Relaxed surfaces of ZrCo4Sc5 (P4/mmm)

Miller indices refer to the conventional cell with roughly a = 3.2 Å, c = 17.1 Å. A slab's termination, or an adsorbate's site, needn't be the most stable one. Unless it was free, the lattice is the bulk crystal's, which may come from another functional.

A (001) slab (4 Co, 5 Sc and 1 Zr atoms, net moment 3 μB), relaxed in RPBE with the first 5 atoms held:
10
Lattice="3.2022 0 0 0 3.2022 0 0 0 30.2074" pbc="T T F"
Sc 0 0 6.284
Co 1.601 1.601 7.763
Zr 0 0 9.423
Co 1.601 1.601 11.012
Sc 0 0 12.594
Sc 1.601 1.601 15.263
Co 0 0 16.727
Sc 1.601 1.601 18.358
Co 0 0 20.035
Sc 1.601 1.601 21.435

A (001) slab with C added as an adsorbate (1 C, 16 Co, 20 Sc and 4 Zr atoms, net moment 10.9 μB), relaxed in RPBE with the first 20 atoms held:
41
Lattice="6.4044 0 0 0 6.4044 0 0 0 30.2074" pbc="T T F"
Sc 1.601 1.601 6.272
Sc 4.803 1.601 6.272
Sc 1.601 4.803 6.272
Sc 4.803 4.803 6.272
Co 0 0 7.672
Co 3.202 0 7.672
Co 0 3.202 7.672
Co 3.202 3.202 7.672
Sc 1.601 1.601 9.349
Sc 4.803 1.601 9.349
Sc 1.601 4.803 9.349
Sc 4.803 4.803 9.349
Co 0 0 10.98
Co 3.202 0 10.98
Co 0 3.202 10.98
Co 3.202 3.202 10.98
Sc 1.601 1.601 12.444
Sc 4.803 1.601 12.444
Sc 1.601 4.803 12.444
Sc 4.803 4.803 12.444
Sc 0.005 0.005 15.131
Sc 3.197 0.005 15.131
Sc 0.005 3.197 15.131
Sc 3.197 3.197 15.131
Co 1.601 1.601 16.734
Co 4.803 1.601 16.711
Co 1.601 4.803 16.711
Co 4.803 4.803 16.674
Zr 3.21 3.21 18.302
Zr 6.396 3.21 18.302
Zr 3.21 6.396 18.302
Zr 6.396 6.396 18.302
Co 1.601 1.601 19.745
Co 4.803 1.601 19.887
Co 1.601 4.803 19.887
Co 4.803 4.803 19.9
Sc 0.056 0.056 21.486
Sc 3.146 0.056 21.486
Sc 0.056 3.146 21.486
Sc 3.146 3.146 21.486
C 1.601 1.601 21.814

A (001) slab with O added as an adsorbate (16 Co, 1 O, 20 Sc and 4 Zr atoms, net moment 12.1 μB), relaxed in RPBE with the first 20 atoms held:
41
Lattice="6.4044 0 0 0 6.4044 0 0 0 30.2074" pbc="T T F"
Sc 1.601 1.601 6.272
Sc 4.803 1.601 6.272
Sc 1.601 4.803 6.272
Sc 4.803 4.803 6.272
Co 0 0 7.672
Co 3.202 0 7.672
Co 0 3.202 7.672
Co 3.202 3.202 7.672
Sc 1.601 1.601 9.349
Sc 4.803 1.601 9.349
Sc 1.601 4.803 9.349
Sc 4.803 4.803 9.349
Co 0 0 10.98
Co 3.202 0 10.98
Co 0 3.202 10.98
Co 3.202 3.202 10.98
Sc 1.601 1.601 12.444
Sc 4.803 1.601 12.444
Sc 1.601 4.803 12.444
Sc 4.803 4.803 12.444
Sc 0.004 0.004 15.13
Sc 3.198 0.004 15.13
Sc 0.004 3.198 15.13
Sc 3.198 3.198 15.13
Co 1.601 1.601 16.744
Co 4.803 1.601 16.715
Co 1.601 4.803 16.715
Co 4.803 4.803 16.68
Zr 3.213 3.213 18.299
Zr 6.393 3.213 18.299
Zr 3.213 6.393 18.299
Zr 6.393 6.393 18.299
Co 1.601 1.601 19.777
Co 4.803 1.601 19.976
Co 1.601 4.803 19.976
Co 4.803 4.803 19.98
Sc 0.041 0.041 21.466
Sc 3.161 0.041 21.466
Sc 0.041 3.161 21.466
Sc 3.161 3.161 21.466
O 1.601 1.601 21.922

A (001) slab with O added as an adsorbate (16 Co, 1 O, 20 Sc and 4 Zr atoms, net moment 11.9 μB), relaxed in RPBE with the first 20 atoms held:
41
Lattice="6.4044 0 0 0 6.4044 0 0 0 30.2074" pbc="T T F"
Sc 0 0 6.284
Sc 3.202 0 6.284
Sc 0 3.202 6.284
Sc 3.202 3.202 6.284
Co 1.601 1.601 7.763
Co 4.803 1.601 7.763
Co 1.601 4.803 7.763
Co 4.803 4.803 7.763
Zr 0 0 9.423
Zr 3.202 0 9.423
Zr 0 3.202 9.423
Zr 3.202 3.202 9.423
Co 1.601 1.601 11.012
Co 4.803 1.601 11.012
Co 1.601 4.803 11.012
Co 4.803 4.803 11.012
Sc 0 0 12.594
Sc 3.202 0 12.594
Sc 0 3.202 12.594
Sc 3.202 3.202 12.594
Sc 1.599 1.599 15.281
Sc 4.805 1.599 15.281
Sc 1.599 4.805 15.281
Sc 4.805 4.805 15.281
Co 3.202 0 16.748
Co 0 3.202 16.748
Co 3.202 3.202 16.73
Co 0 0 16.787
Sc 1.613 1.613 18.378
Sc 4.791 1.613 18.378
Sc 1.613 4.791 18.378
Sc 4.791 4.791 18.378
Co 0 0 19.875
Co 3.202 0 20.069
Co 0 3.202 20.069
Co 3.202 3.202 20.081
Sc 1.558 1.558 21.494
Sc 4.847 1.558 21.494
Sc 1.558 4.847 21.494
Sc 4.847 4.847 21.494
O 0 0 21.994
